Relaxed crystal structures

HfNBr (R-3m), relaxed in rev-vdW-DF2:
{"group": "R-3m", "cell": {"a": 3.612, "c": 29.416}, "sites": [["Hf", "6c", 0, 0, 0.2107], ["N", "6c", 0, 0, 0.1373], ["Br", "6c", 0, 0, 0.3887]]}

ZrPI (Pmmn), relaxed in rev-vdW-DF2:
{"group": "Pmmn", "origin": 1, "cell": {"a": 5.162, "b": 3.89, "c": 8.672}, "sites": [["Zr", "2b", 0, 0.5, 0.1004], ["P", "2a", 0, 0, 0.9017], ["I", "2a", 0, 0, 0.3579]]}

ZrNI (R-3m), relaxed in rev-vdW-DF2:
{"group": "R-3m", "cell": {"a": 3.721, "c": 31.526}, "sites": [["Zr", "6c", 0, 0, 0.2071], ["N", "6c", 0, 0, 0.1389], ["I", "6c", 0, 0, 0.3895]]}

ZrPI (R-3m), relaxed in rev-vdW-DF2:
{"group": "R-3m", "cell": {"a": 4.165, "c": 33.091}, "sites": [["Zr", "6c", 0, 0, 0.2204], ["P", "6c", 0, 0, 0.1399], ["I", "6c", 0, 0, 0.3854]]}

ZrPI (C2/m), relaxed in rev-vdW-DF2:
{"group": "C2/m", "cell": {"a": 8.806, "b": 3.567, "c": 10.402, "beta": 91.97}, "sites": [["Zr", "4i", 0.4328, 0, 0.137], ["P", "4i", 0.1433, 0, 0.0529], ["I", "4i", 0.8456, 0, 0.343]]}

YPI (C2/m), relaxed in rev-vdW-DF2:
{"group": "C2/m", "cell": {"a": 9.216, "b": 3.96, "c": 10.353, "beta": 96.58}, "sites": [["Y", "4i", 0.3929, 0, 0.1371], ["P", "4i", 0.0919, 0, 0.0786], ["I", "4i", 0.8255, 0, 0.3455]]}
